Relaxed point defects in Ho6BiO12 (R-3)

Each is one defect in a periodic cell, named by the atoms that it adds and removes. Nearby atoms may have rearranged, and its site needn't be the most stable one. Unless it was free, the lattice is the bulk crystal's, which may come from another functional.

One O vacancy (Bi3Ho18O35, net moment 0.9 μB), relaxed in r2SCAN:
56
Lattice="0 0 9.263 4.9227 8.5263 0 -9.8453 0 0" pbc="T T T"
Bi -4.882 8.497 0.047
Ho 0.839 3.481 0.243
Ho -2.278 6.057 0.17
Ho 1.502 7.463 0.176
O -1.223 4.119 0.634
O -0.73 7.564 0.589
O 2.016 5.365 0.668
O -4.301 6.772 1.048
O -1.734 0.309 1.122
O -8.595 1.343 1.081
O -6.044 1.489 2.061
O -5.46 4.517 2.051
O -2.927 2.436 2.21
O -1.998 5.995 2.475
O 1.25 7.234 2.515
O 0.717 3.655 2.614
Ho -1.466 4.035 2.909
Ho 2.331 5.258 2.936
Ho -0.818 7.847 2.888
Bi -4.807 2.85 3.127
Ho -8.048 1.815 3.228
Ho -2.391 0.224 3.25
Ho -4.086 6.369 3.299
O 3.668 6.886 3.695
O -2.892 8.241 3.683
O -4.335 1.077 4.146
O -3.65 4.257 4.149
O -6.587 3.218 4.169
O -1.094 4.178 5.13
O -0.61 7.351 5.108
O 1.823 5.321 5.161
O -8.658 1.661 5.417
O -1.871 0.42 5.451
O -4.15 6.658 5.587
Ho 3.484 6.75 5.994
Ho -2.611 8.168 5.961
Ho -0.763 2.228 6.234
Bi 0.029 5.673 6.176
Ho -4.054 0.699 6.389
Ho -7.208 3.235 6.375
Ho -3.462 4.659 6.399
O -6.152 1.253 6.761
O -5.676 4.754 6.801
O -2.895 2.561 6.851
O -1.772 5.995 7.202
O 1.232 7.097 7.187
O 0.62 3.968 7.276
O 3.723 7.185 8.241
O -3.131 8.205 8.197
O -0.573 1.758 8.349
O -4.126 0.96 8.705
O -6.919 3.122 8.67
O -3.663 4.422 8.7
Ho -6.366 1.031 9.055
Ho -5.745 5.019 9.088
Ho -2.605 2.488 9.159
